Relaxed surfaces of Mg9Si5 (P63/m)

Miller indices refer to the conventional cell with roughly a = 7.1 Å, c = 12.3 Å. A slab's termination, or an adsorbate's site, needn't be the most stable one. Unless it was free, the lattice is the bulk crystal's, which may come from another functional.

A (11-23) slab (72 Mg and 40 Si atoms), relaxed in r2SCAN+rVV10:
112
Lattice="12.3472 0 0 6.1736 16.2729 0 0 0 24.0054" pbc="T T F"
Si 14.322 9.296 7.225
Si 8.096 3.702 7.318
Mg 14.298 6.645 7.289
Si 12.464 3.856 7.525
Mg 8.142 12.16 7.455
Si 8.255 14.812 7.51
Si 12.451 14.878 7.625
Mg 12.874 11.706 7.718
Mg 7.678 0.926 7.759
Mg 0.613 0.754 7.905
Mg 2.614 3.409 7.857
Mg 9.778 5.67 7.906
Mg 6.731 5.935 7.856
Mg 15.898 11.265 7.856
Mg 8.302 9.125 8.102
Mg 5.782 14.032 8.085
Mg 14.864 14.247 8.082
Mg 4.147 0.29 8.196
Mg 5.672 3.289 8.279
Si 6.068 10.734 8.277
Mg 10.31 2.587 8.375
Mg 12.008 8.604 8.395
Si 4.122 5.547 8.516
Mg 4.292 8.39 8.485
Si 10.319 10.827 8.544
Mg 10.422 13.605 8.615
Si 16.568 16.174 8.615
Si 12.237 5.878 8.775
Si 8.186 7.048 9.85
Si 2.174 1.561 9.949
Mg 8.141 4.121 10.026
Mg 14.32 9.66 9.963
Si 6.177 1.427 10.093
Si 14.501 12.379 10.056
Si 6.239 12.368 10.166
Mg 7.928 14.792 10.241
Mg 12.777 3.723 10.364
Mg 12.855 14.759 10.403
Mg 14.425 6.577 10.47
Mg 8.766 0.859 10.605
Mg 6.612 9.319 10.583
Mg 3.62 3.79 10.68
Mg 9.876 9.07 10.716
Mg 11.918 11.659 10.682
Mg 8.775 11.82 10.678
Mg 11.897 0.854 10.823
Mg 16.48 14.32 10.795
Mg 5.708 6.178 10.939
Mg 10.632 6.002 11.074
Si 12.343 8.33 11.186
Si 10.286 3.07 11.316
Si 4.088 8.451 11.294
Mg 4.179 0.273 11.373
Mg 16.542 11.179 11.355
Si 10.432 13.815 11.446
Si 6.08 3.41 11.546
Si 6.267 15.083 12.459
Mg 1.994 1.947 12.633
Si 1.915 4.678 12.56
Mg 8.153 7.313 12.65
Si 8.26 10.042 12.711
Si 14.409 15.423 12.689
Si 12.351 10.163 12.82
Mg 14.063 12.491 12.931
Mg 6.64 12.315 13.067
Mg 6.623 1.366 13.182
Mg 8.214 4.173 13.21
Mg 3.572 6.673 13.327
Mg 12.776 6.834 13.324
Mg 14.818 9.423 13.289
Mg 8.727 14.703 13.325
Mg 9.754 1.361 13.4
Mg 5.735 9.173 13.422
Mg 10.27 11.916 13.536
Mg 11.839 3.734 13.602
Mg 11.918 14.77 13.641
Mg 4.42 3.7 13.764
Si 6.108 6.125 13.839
Si 12.344 0.793 13.912
Si 10.193 6.114 13.95
Mg 10.375 8.833 14.042
Mg 16.554 14.372 13.979
Si 4 0.659 14.056
Si 16.508 11.445 14.155
Si 12.458 12.615 15.231
Si 8.126 2.319 15.39
Mg 1.925 4.888 15.391
Si 14.376 7.666 15.462
Mg 8.055 10.103 15.521
Si 8.226 12.945 15.489
Mg 12.686 9.889 15.611
Mg 14.384 15.906 15.631
Si 6.279 7.759 15.728
Mg 6.675 15.204 15.726
Mg 2.027 1.93 15.809
Mg 9.831 4.246 15.923
Mg 6.565 4.461 15.921
Mg 4.045 9.367 15.903
Mg 5.561 1.466 16.1
Mg 8.796 7.227 16.15
Mg 5.616 12.558 16.149
Mg 14.916 12.823 16.1
Mg 9.733 15.084 16.149
Mg 10.843 1.294 16.247
Mg 11.821 6.787 16.288
Si 12.244 3.615 16.381
Si 4.093 3.681 16.496
Si 12.231 14.636 16.48
Mg 4.206 6.333 16.55
Mg 10.397 11.848 16.717
Si 16.598 14.791 16.687
Si 10.372 9.197 16.781

A (11-20) slab (54 Mg and 30 Si atoms), relaxed in r2SCAN+rVV10:
84
Lattice="12.2665 0 0 0 12.3472 0 0 0 24.94" pbc="T T F"
Mg 6.658 10.421 7.543
Mg 11.742 10.421 7.543
Mg 3.067 10.71 7.845
Mg 3.067 5.581 8.018
Mg 7.186 2.615 8.075
Mg 11.213 2.615 8.075
Mg 7.205 5.736 8.051
Mg 11.195 5.736 8.051
Mg 3.067 1.969 8.395
Si 7.471 0.137 8.796
Si 10.929 0.137 8.796
Si 1.029 4.115 8.815
Si 5.105 4.115 8.815
Si 1.144 12.263 8.835
Si 4.989 12.263 8.835
Si 9.2 4.207 8.873
Si 3.067 8.155 8.872
Si 7.19 8.271 8.917
Si 11.209 8.271 8.917
Mg 9.2 10.237 9.457
Mg 0.988 6.729 9.896
Mg 5.146 6.729 9.896
Mg 1.127 9.711 9.863
Mg 5.006 9.711 9.863
Mg 9.2 6.728 10.25
Mg 9.2 1.741 10.419
Mg 0.958 1.934 10.61
Mg 5.175 1.934 10.61
Mg 7.104 4.259 10.764
Mg 11.296 4.259 10.764
Mg 3.067 4.438 10.998
Mg 3.067 11.855 11.098
Mg 7.125 11.85 11.408
Mg 11.274 11.85 11.408
Mg 7.212 8.761 11.606
Mg 11.188 8.761 11.606
Mg 3.067 8.154 11.763
Si 3.067 1.962 12.41
Si 7.198 2.078 12.421
Si 11.202 2.078 12.421
Si 1.231 6.092 12.481
Si 4.902 6.092 12.481
Si 7.364 6.256 12.459
Si 11.035 6.256 12.459
Si 1.064 10.269 12.519
Si 5.069 10.269 12.519
Si 9.2 10.385 12.53
Mg 9.2 4.193 13.177
Mg 1.079 3.586 13.334
Mg 5.054 3.586 13.334
Mg 0.992 0.497 13.532
Mg 5.141 0.497 13.532
Mg 9.2 0.492 13.842
Mg 9.2 7.909 13.942
Mg 0.971 8.089 14.176
Mg 5.163 8.089 14.176
Mg 7.091 10.414 14.33
Mg 11.308 10.414 14.33
Mg 3.067 10.606 14.521
Mg 3.067 5.619 14.69
Mg 7.121 5.619 15.044
Mg 11.279 5.619 15.044
Mg 7.261 2.637 15.076
Mg 11.139 2.637 15.076
Mg 3.067 2.111 15.483
Si 1.057 4.076 16.023
Si 5.076 4.076 16.023
Si 7.278 0.085 16.105
Si 11.122 0.085 16.105
Si 9.2 4.192 16.068
Si 3.067 8.141 16.067
Si 7.162 8.232 16.125
Si 11.238 8.232 16.125
Si 1.338 12.21 16.144
Si 4.795 12.21 16.144
Mg 9.2 10.378 16.545
Mg 1.072 6.611 16.889
Mg 5.062 6.611 16.889
Mg 9.2 6.767 16.922
Mg 1.053 9.732 16.865
Mg 5.08 9.732 16.865
Mg 9.2 1.637 17.095
Mg 0.525 1.926 17.397
Mg 5.609 1.926 17.397

A (20-23) slab (90 Mg and 50 Si atoms), relaxed in r2SCAN+rVV10:
140
Lattice="7.1287 0 0 3.5643 30.739 0 0 0 26.1109" pbc="T T F"
Mg 1.733 3.048 7.395
Mg 8.999 23.955 7.598
Si 3.497 0.879 7.655
Si 7.014 10.765 7.673
Mg 5.634 13.101 7.84
Si 3.623 28.161 7.817
Mg 4.597 30.621 7.789
Si 3.592 7.649 7.877
Mg 4.515 10.086 7.892
Si 7.245 18.058 7.968
Mg 4.473 25.732 7.964
Mg 6.326 7.649 8.092
Mg 7.982 15.465 8.121
Mg 8.368 20.438 8.194
Si 3.494 22.008 8.202
Mg 6.334 28.048 8.239
Mg 5.89 2.333 8.296
Si 7.058 4.803 8.251
Si 3.506 14.933 8.294
Mg 2.757 17.597 8.275
Si 7.056 25.43 8.376
Mg 4.389 5.173 8.458
Mg 1.876 12.522 8.552
Mg 5.878 23.025 8.581
Mg 8.875 29.888 8.803
Mg 1.737 9.363 8.96
Mg 5.315 19.797 8.951
Si 3.494 2.733 9.266
Mg 1.783 6.386 9.425
Mg 5.411 16.597 9.429
Mg 9.169 26.802 9.648
Si 3.494 24.04 9.889
Si 7.034 13.806 10.007
Si 7.089 0.764 10.245
Si 3.511 10.976 10.325
Mg 1.182 3.434 10.407
Mg 4.389 8.231 10.428
Mg 6.379 10.918 10.385
Si 7.089 21.349 10.396
Mg 4.356 28.841 10.398
Mg 2.721 0.501 10.468
Mg 4.431 13.55 10.483
Mg 8.024 23.933 10.523
Si 3.614 18.431 10.714
Mg 7.88 18.391 10.672
Mg 2.765 21.129 10.687
Mg 6.202 5.596 10.787
Si 7.154 8.123 10.814
Mg 2.607 15.821 10.822
Si 7.156 28.58 10.763
Mg 5.809 26.081 10.931
Si 3.556 5.309 11.223
Mg 5.138 2.673 11.369
Si 7.124 15.772 11.388
Mg 1.736 12.668 11.579
Mg 5.29 23.015 11.639
Mg 8.96 30.196 11.959
Mg 5.417 19.991 12.141
Mg 2.034 9.526 12.247
Si 3.578 27.158 12.334
Mg 1.042 6.55 12.835
Si 3.569 7.225 12.752
Mg 4.906 16.895 12.772
Si 7.15 3.939 12.865
Mg 4.4 11.632 12.911
Si 3.572 14.317 12.949
Mg 7.959 21.94 12.948
Mg 8.129 27.08 12.887
Mg 0.743 1.161 13.033
Si 7.115 24.536 12.977
Si 3.578 1.114 13.133
Mg 9.95 24.489 13.078
Mg 2.734 3.71 13.163
Si 7.121 11.333 13.162
Mg 6.293 14.018 13.2
Si 3.543 21.711 13.246
Mg 6.129 29.309 13.224
Mg 5.787 8.755 13.339
Mg 2.523 19.1 13.276
Si 7.124 18.425 13.359
Si 3.55 29.231 13.776
Mg 8.659 16.124 13.864
Mg 5.276 5.659 13.97
Mg 5.297 26.193 14.152
Mg 5.403 2.635 14.472
Mg 1.828 12.982 14.532
Si 3.569 9.878 14.722
Mg 5.555 22.977 14.741
Si 7.137 20.341 14.888
Mg 8.449 30.308 15.18
Mg 8.086 9.829 15.289
Si 3.539 17.527 15.297
Mg 4.491 20.054 15.324
Si 7.101 27.809 15.348
Mg 0.799 4.521 15.424
Si 7.079 7.219 15.397
Mg 2.813 7.26 15.439
Mg 2.669 1.717 15.588
Mg 6.262 12.1 15.628
Mg 7.972 25.149 15.643
Si 3.604 4.301 15.715
Mg 4.314 14.732 15.726
Mg 6.304 17.419 15.683
Mg 9.511 22.216 15.704
Mg 9.902 27.548 15.713
Si 7.182 14.674 15.786
Si 3.604 24.886 15.866
Si 3.659 11.844 16.104
Si 7.199 1.611 16.221
Mg 5.088 29.587 16.463
Mg 5.282 9.054 16.682
Mg 8.91 19.264 16.686
Si 7.199 22.917 16.845
Mg 5.378 5.853 17.16
Mg 8.956 16.287 17.151
Mg 5.383 26.501 17.307
Mg 4.815 2.625 17.53
Mg 1.688 13.128 17.559
Si 3.637 0.22 17.735
Mg 6.304 20.477 17.653
Mg 7.936 8.053 17.836
Si 7.187 10.717 17.817
Mg 4.803 23.317 17.815
Si 7.199 3.642 17.909
Mg 2.325 5.212 17.917
Si 3.635 20.847 17.86
Mg 7.924 28.341 17.872
Mg 2.711 10.185 17.99
Mg 4.367 18.001 18.019
Si 3.448 7.592 18.143
Mg 9.784 30.657 18.147
Mg 6.178 15.564 18.219
Si 7.101 18.001 18.234
Mg 5.059 12.549 18.271
Mg 9.66 25.768 18.322
Si 3.505 28.228 18.294
Si 3.679 14.885 18.438
Mg 1.694 1.695 18.513
Si 7.196 24.771 18.456
Mg 8.96 22.602 18.716

A (10-13) slab (72 Mg and 40 Si atoms), relaxed in r2SCAN+rVV10 with the first 42 atoms held:
112
Lattice="7.1287 0 0 3.5643 22.2146 0 0 0 27.7943" pbc="T T F"
Si 3.564 15.99 11.519
Mg 4.409 4.276 11.661
Mg 7.973 11.684 11.665
Si 7.129 3.933 11.948
Si 3.564 11.285 11.869
Si 7.129 18.716 11.909
Mg 4.283 18.781 11.866
Si 3.564 21.534 12.437
Mg 6.41 6.686 12.519
Si 3.564 6.751 12.477
Si 7.129 14.182 12.516
Mg 2.72 13.783 12.721
Mg 6.284 21.191 12.725
Si 7.129 9.477 12.866
Si 3.564 2.309 13.224
Mg 0.974 1.756 13.33
Mg 4.538 9.163 13.334
Mg 8.485 16.629 13.291
Mg 5.383 12.376 13.652
Mg 8.947 19.784 13.656
Mg 2.074 4.728 13.816
Mg 5.054 15.592 13.978
Mg 5.31 0.536 14.138
Mg 1.746 7.943 14.142
Mg 5.773 3.691 14.503
Mg 2.59 11.157 14.46
Mg 6.155 18.564 14.464
Si 3.564 18.011 14.571
Si 7.129 10.843 14.928
Mg 4.409 6.537 15.074
Mg 4.409 21.344 15.07
Si 7.129 6.138 15.278
Si 3.564 13.569 15.318
Mg 7.847 13.633 15.275
Si 7.129 21 15.357
Si 7.129 16.387 15.846
Mg 2.846 1.539 15.928
Si 7.129 1.604 15.886
Si 3.564 9.035 15.925
Mg 6.284 8.636 16.13
Mg 2.72 16.043 16.134
Si 3.564 4.33 16.275
Mg 5.35 10.651 7.48
Mg 1.391 3.951 7.584
Mg 8.533 18.828 7.581
Mg 2.617 6.787 7.705
Mg 9.877 21.569 7.762
Si 7.13 6.399 7.968
Mg 5.928 14.236 8.041
Si 7.313 21.181 8.158
Mg 8.081 9.338 8.291
Si 7.193 1.745 8.371
Si 7.136 16.578 8.418
Si 3.568 9.168 8.525
Mg 4.394 16.891 8.453
Mg 4.366 1.604 8.633
Si 7.143 11.887 8.899
Si 3.568 4.483 8.985
Si 3.578 19.353 9.075
Mg 6.2 4.134 9.241
Mg 2.804 11.784 9.272
Mg 6.212 19.049 9.348
Si 3.671 14.539 9.439
Mg 5.135 21.944 9.655
Mg 4.687 6.936 9.791
Mg 8.249 14.457 9.861
Si 7.218 7.606 10.061
Mg 1.845 2.713 10.31
Mg 8.942 17.577 10.257
Mg 5.66 9.889 10.462
Mg 8.659 20.734 10.575
Mg 1.729 5.667 10.681
Mg 5.37 13.031 10.747
Mg 6.252 1.477 10.978
Mg 6.161 16.306 11.014
Mg 2.284 8.86 11.138
Si 3.636 0.956 11.221
Si 3.492 19.364 16.574
Mg 4.845 11.46 16.656
Mg 0.968 4.014 16.78
Mg 8.006 18.843 16.817
Mg 1.758 7.289 17.048
Mg 5.399 14.652 17.113
Mg 9.162 21.801 17.219
Mg 8.597 10.431 17.332
Mg 5.315 2.743 17.537
Mg 5.284 17.607 17.484
Si 7.04 12.714 17.734
Mg 6.009 5.863 17.933
Mg 2.442 13.384 18.003
Mg 5.558 20.59 18.139
Mg 0.917 1.271 18.446
Si 3.457 5.781 18.355
Mg 4.324 8.536 18.522
Mg 8.057 16.186 18.553
Si 3.551 0.967 18.719
Si 3.561 15.837 18.81
Si 7.114 8.433 18.896
Mg 9.892 18.716 19.162
Mg 2.734 3.429 19.342
Si 3.561 11.152 19.27
Si 7.122 3.742 19.376
Si 7.065 18.575 19.423
Mg 6.177 10.982 19.503
Si 10.509 21.353 19.637
Mg 1.2 6.084 19.753
Si 7.127 13.921 19.827
Mg 7.945 20.965 20.032
Mg 4.511 13.532 20.089
Mg 5.724 1.492 20.214
Mg 5.737 16.369 20.211
Mg 1.778 9.669 20.314

A (11-22) slab (72 Mg and 40 Si atoms), relaxed in r2SCAN+rVV10 with the first 44 atoms held:
112
Lattice="12.3472 0 0 0 14.1875 0 0 0 27.1277" pbc="T T F"
Si 4.116 6.099 11.245
Si 2.058 13.193 11.245
Mg 5.728 3.691 11.414
Mg 0.52 1.301 11.453
Mg 10.658 3.624 11.53
Mg 3.67 1.236 11.565
Mg 1.69 10.424 12.035
Mg 8.677 12.811 12
Mg 11.827 12.746 12.112
Mg 6.619 10.356 12.151
Si 10.289 0.855 12.32
Si 8.231 7.948 12.32
Si 6.174 0.999 12.404
Si 0 8.093 12.404
Mg 10.212 10.036 12.702
Mg 8.157 5.228 12.843
Mg 4.191 12.359 12.779
Mg 2.503 7.481 13.025
Mg 5.653 7.416 13.137
Si 2.058 2.581 13.323
Si 4.116 9.675 13.323
Mg 0.52 4.84 13.51
Mg 3.67 4.775 13.622
Mg 10.364 7.028 13.804
Mg 8.309 2.22 13.944
Mg 1.983 14.085 13.867
Si 6.174 4.164 14.243
Si 0 11.257 14.243
Si 10.289 4.308 14.327
Si 8.231 11.402 14.327
Mg 11.902 1.9 14.496
Mg 6.694 13.698 14.535
Mg 4.484 1.833 14.612
Mg 9.844 13.633 14.646
Mg 7.863 8.633 15.117
Mg 2.503 11.02 15.082
Mg 0.446 8.565 15.233
Mg 5.653 10.955 15.194
Si 2.058 6.158 15.402
Si 4.116 13.251 15.402
Si 6.174 6.302 15.486
Si 0 13.396 15.486
Mg 4.038 8.245 15.784
Mg 10.364 10.568 15.861
Si 2.084 6.03 7.194
Mg 0.54 8.188 7.3
Mg 3.562 8.236 7.426
Mg 2.021 3.464 7.773
Mg 8.251 6.371 7.952
Si 10.433 7.715 8.105
Si 8.184 0.723 8.198
Si 6.056 7.934 8.181
Mg 6.751 2.981 8.397
Mg 9.807 2.796 8.497
Mg 12.04 5.56 8.492
Si 0.231 0.791 8.572
Mg 4.331 5.527 8.599
Mg 2.752 0.379 8.77
Mg 5.721 0.353 9.08
Si 2.007 9.775 9.095
Mg 7.845 12.271 9.089
Si 4.172 2.656 9.158
Si 6.188 10.082 9.254
Mg 0.508 12.104 9.278
Si 12.298 2.992 9.387
Mg 8.704 9.256 9.606
Mg 4.034 11.756 9.611
Mg 10.329 14.03 9.563
Mg 1.938 7.063 9.788
Mg 11.786 9.193 9.944
Si 8.207 4.433 10.117
Si 10.292 11.423 10.23
Mg 9.895 6.611 10.541
Mg 6.677 6.667 10.472
Mg 4.249 8.808 10.553
Mg 8.156 1.653 10.787
Mg 2.159 4.086 10.871
Si 6.164 13.06 11.233
Si 0.013 5.957 11.254
Mg 1.992 3.425 16.01
Mg 8.65 5.659 16.075
Mg 11.891 5.546 16.222
Si 8.155 0.79 16.447
Si 10.323 7.804 16.533
Mg 6.648 3.086 16.636
Mg 9.816 2.948 16.653
Mg 4.219 5.231 16.894
Mg 2.102 0.484 17.072
Mg 8.181 12.343 17.078
Si 6.268 9.264 17.278
Mg 5.576 0.103 17.396
Si 12.315 2.325 17.356
Si 2.017 9.591 17.499
Si 4.153 2.481 17.613
Mg 0.459 11.882 17.601
Mg 10.683 0.025 17.751
Mg 3.408 11.897 17.892
Mg 1.889 6.806 18.069
Si 5.921 11.462 18.097
Mg 6.517 6.703 18.199
Mg 8.737 9.414 18.208
Mg 11.789 9.252 18.28
Si 10.339 11.505 18.463
Si 8.221 4.376 18.553
Si 0.177 4.458 18.638
Mg 10.286 6.03 18.673
Mg 4.202 8.843 18.892
Mg 8.246 1.636 18.986
Mg 2.668 4.067 19.301
Mg 5.648 4.075 19.336
Si 4.156 6.257 19.502
Mg 10.711 2.863 19.619

A (11-22) slab (72 Mg and 40 Si atoms), relaxed in r2SCAN+rVV10 with the first 44 atoms held:
112
Lattice="12.3472 0 0 0 14.1875 0 0 0 27.1277" pbc="T T F"
Si 4.116 6.099 11.245
Si 2.058 13.193 11.245
Mg 5.728 3.691 11.414
Mg 0.52 1.301 11.453
Mg 10.658 3.624 11.53
Mg 3.67 1.236 11.565
Mg 1.69 10.424 12.035
Mg 8.677 12.811 12
Mg 11.827 12.746 12.112
Mg 6.619 10.356 12.151
Si 10.289 0.855 12.32
Si 8.231 7.948 12.32
Si 6.174 0.999 12.404
Si 0 8.093 12.404
Mg 10.212 10.036 12.702
Mg 8.157 5.228 12.843
Mg 4.191 12.359 12.779
Mg 2.503 7.481 13.025
Mg 5.653 7.416 13.137
Si 2.058 2.581 13.323
Si 4.116 9.675 13.323
Mg 0.52 4.84 13.51
Mg 3.67 4.775 13.622
Mg 10.364 7.028 13.804
Mg 8.309 2.22 13.944
Mg 1.983 14.085 13.867
Si 6.174 4.164 14.243
Si 0 11.257 14.243
Si 10.289 4.308 14.327
Si 8.231 11.402 14.327
Mg 11.902 1.9 14.496
Mg 6.694 13.698 14.535
Mg 4.484 1.833 14.612
Mg 9.844 13.633 14.646
Mg 7.863 8.633 15.117
Mg 2.503 11.02 15.082
Mg 0.446 8.565 15.233
Mg 5.653 10.955 15.194
Si 2.058 6.158 15.402
Si 4.116 13.251 15.402
Si 6.174 6.302 15.486
Si 0 13.396 15.486
Mg 4.038 8.245 15.784
Mg 10.364 10.568 15.861
Si 2.06 5.98 7.21
Mg 0.533 8.139 7.297
Mg 3.552 8.179 7.424
Mg 1.912 3.37 7.643
Si 12.337 1.036 7.918
Mg 8.256 6.343 7.974
Si 10.438 7.682 8.129
Si 8.141 0.693 8.206
Si 6.051 7.927 8.223
Mg 9.926 2.639 8.37
Mg 6.772 2.971 8.382
Mg 4.285 5.442 8.611
Mg 12.05 5.507 8.569
Mg 2.357 0.596 8.911
Si 4.143 2.641 9.133
Si 2.017 9.761 9.074
Mg 7.841 12.286 9.09
Mg 5.688 0.434 9.161
Si 6.186 10.088 9.244
Mg 0.53 12.107 9.234
Mg 10.414 14.039 9.443
Si 12.341 2.936 9.467
Mg 8.707 9.254 9.608
Mg 3.998 11.679 9.729
Mg 1.935 7.055 9.797
Mg 11.791 9.201 9.941
Si 8.236 4.405 10.092
Si 10.303 11.443 10.214
Mg 6.686 6.626 10.483
Mg 9.896 6.606 10.562
Mg 4.252 8.783 10.563
Mg 8.185 1.649 10.768
Mg 2.15 4.043 10.837
Si 6.144 13.051 11.214
Si 0.018 5.966 11.279
Mg 1.982 3.456 16.001
Mg 8.65 5.659 16.069
Mg 11.879 5.586 16.219
Si 8.149 0.775 16.459
Mg 9.813 2.945 16.646
Mg 6.644 3.072 16.633
Si 10.28 7.838 16.561
Mg 2.117 0.575 16.913
Mg 4.221 5.227 16.887
Si 6.2 9.344 17.212
Mg 8.102 12.332 17.161
Mg 5.571 0.071 17.447
Si 12.314 2.33 17.371
Si 2.035 9.591 17.533
Mg 0.491 11.791 17.493
Si 4.145 2.472 17.635
Mg 3.816 11.639 17.734
Mg 10.7 0.022 17.751
Mg 1.912 6.836 18.07
Mg 6.485 6.763 18.129
Mg 11.754 9.264 18.299
Mg 8.602 9.608 18.323
Si 10.384 11.545 18.436
Si 8.228 4.386 18.546
Si 0.177 4.486 18.627
Mg 10.28 6.052 18.672
Si 6.179 11.264 18.776
Mg 8.242 1.641 18.985
Mg 4.285 8.9 19.027
Mg 2.674 4.09 19.303
Mg 5.661 4.109 19.336
Si 4.175 6.278 19.495
Mg 10.68 2.929 19.605

A (11-24) slab (90 Mg and 50 Si atoms), relaxed in r2SCAN+rVV10 with the first 54 atoms held:
140
Lattice="12.3472 0 0 0 18.8079 0 0 0 26.502" pbc="T T F"
Mg 11.902 2.27 11.341
Si 8.231 8.698 11.267
Si 4.116 18.102 11.267
Mg 4.484 2.169 11.428
Mg 0.52 5.371 11.373
Si 0 8.807 11.394
Si 0 18.211 11.394
Mg 3.67 5.273 11.457
Si 6.174 4.492 11.844
Mg 2.503 8.025 11.78
Mg 1.69 11.13 11.809
Si 6.174 13.896 11.844
Mg 5.653 7.927 11.865
Mg 6.619 11.028 11.897
Si 10.289 4.601 11.97
Si 2.058 14.005 11.97
Mg 10.212 10.545 12.313
Mg 10.364 7.342 12.368
Mg 8.157 16.691 12.416
Mg 11.827 13.299 12.643
Mg 8.677 13.397 12.559
Si 8.231 0.596 12.781
Si 4.116 10 12.781
Mg 0.52 16.106 12.919
Mg 3.67 16.008 13.003
Mg 4.191 12.714 13.147
Mg 2.135 0.052 13.25
Mg 1.983 3.254 13.194
Si 2.058 5.996 13.592
Si 10.289 15.4 13.592
Mg 6.694 2.67 13.697
Si 6.174 6.105 13.718
Si 6.174 15.509 13.718
Mg 5.728 18.376 13.666
Mg 9.844 2.571 13.782
Mg 10.658 18.275 13.753
Mg 8.677 5.323 14.105
Mg 7.863 8.428 14.134
Si 0 1.79 14.168
Mg 11.827 5.225 14.189
Mg 0.446 8.326 14.221
Si 0 11.194 14.168
Si 4.116 1.899 14.295
Si 8.231 11.303 14.295
Mg 4.038 7.843 14.637
Mg 4.191 4.64 14.693
Mg 1.983 13.989 14.74
Mg 2.503 10.695 14.884
Mg 5.653 10.597 14.968
Si 10.289 7.298 15.106
Si 2.058 16.702 15.106
Mg 6.694 13.404 15.244
Mg 9.844 13.306 15.328
Mg 10.364 10.012 15.471
Si 6.17 0.927 7.319
Si 1.953 0.65 7.357
Mg 1.853 16.807 7.425
Mg 6.491 16.897 7.503
Mg 8.074 3.338 7.729
Si 4.198 15.583 7.849
Mg 8.606 0.234 7.973
Si 8.129 5.984 8.076
Mg 3.72 2.426 8.173
Mg 0.542 2.66 8.258
Mg 11.909 18.733 8.33
Mg 4.173 18.253 8.423
Mg 4.209 13.044 8.615
Mg 1.9 8.821 8.68
Si 10.302 2.083 8.863
Mg 2.114 5.733 8.912
Mg 6.652 8.37 8.869
Mg 9.704 7.844 8.959
Si 6.305 11.34 9.016
Si 2.01 11.442 8.98
Mg 10.42 4.907 9.213
Mg 5.84 5.158 9.17
Si 6.135 2.383 9.273
Si 12.22 7.274 9.443
Mg 8.704 10.745 9.536
Mg 11.911 10.676 9.515
Si 4.109 7.362 9.59
Si 0.145 16.499 9.584
Si 8.214 16.758 9.576
Mg 7.715 13.615 9.66
Mg 0.569 13.612 9.757
Mg 4.177 10.207 10.002
Mg 2.008 0.566 10.118
Mg 2.703 15.941 10.15
Mg 5.616 15.938 10.225
Si 2.061 3.378 10.358
Si 10.313 12.666 10.393
Mg 6.61 0.026 10.503
Mg 10.327 15.386 10.555
Mg 9.83 18.74 10.695
Mg 8.338 2.818 10.924
Mg 8.119 6.001 10.857
Mg 8.122 0.564 15.51
Mg 8.232 16.113 15.581
Si 8.243 3.324 15.934
Si 4.076 12.632 15.922
Si 0.027 12.803 15.987
Mg 4.505 15.571 16.028
Mg 11.92 15.661 15.978
Si 0.023 3.454 16.065
Mg 0.58 18.796 16.07
Mg 3.68 18.672 16.152
Mg 1.832 5.654 16.344
Mg 6.476 5.52 16.432
Si 6.243 8.262 16.435
Mg 2.447 2.608 16.52
Si 6.174 17.844 16.504
Mg 5.722 2.553 16.606
Si 10.309 18.055 16.644
Mg 10.199 5.017 16.668
Si 2.011 8.496 16.682
Mg 10.427 1.927 16.855
Mg 8.208 11.278 17.234
Mg 11.761 7.928 17.322
Mg 8.734 8.156 17.321
Mg 0.447 10.626 17.418
Si 8.225 13.951 17.496
Si 4.105 4.584 17.574
Mg 4.16 7.26 17.769
Mg 3.446 10.528 17.756
Mg 2.092 16.45 17.805
Si 5.956 10.079 17.904
Mg 2.09 13.484 17.925
Mg 5.631 12.951 18.129
Si 10.367 10.042 18.235
Mg 10.765 12.855 18.235
Si 2.06 0.391 18.348
Mg 6.605 15.892 18.347
Si 6.128 0.586 18.437
Mg 9.847 15.809 18.368
Mg 8.501 18.539 18.494
Si 12.301 15.119 18.701
Si 4.163 15.082 18.813
Mg 12.064 17.823 18.804
Mg 3.973 2.159 18.973
Mg 4.244 17.746 19.225
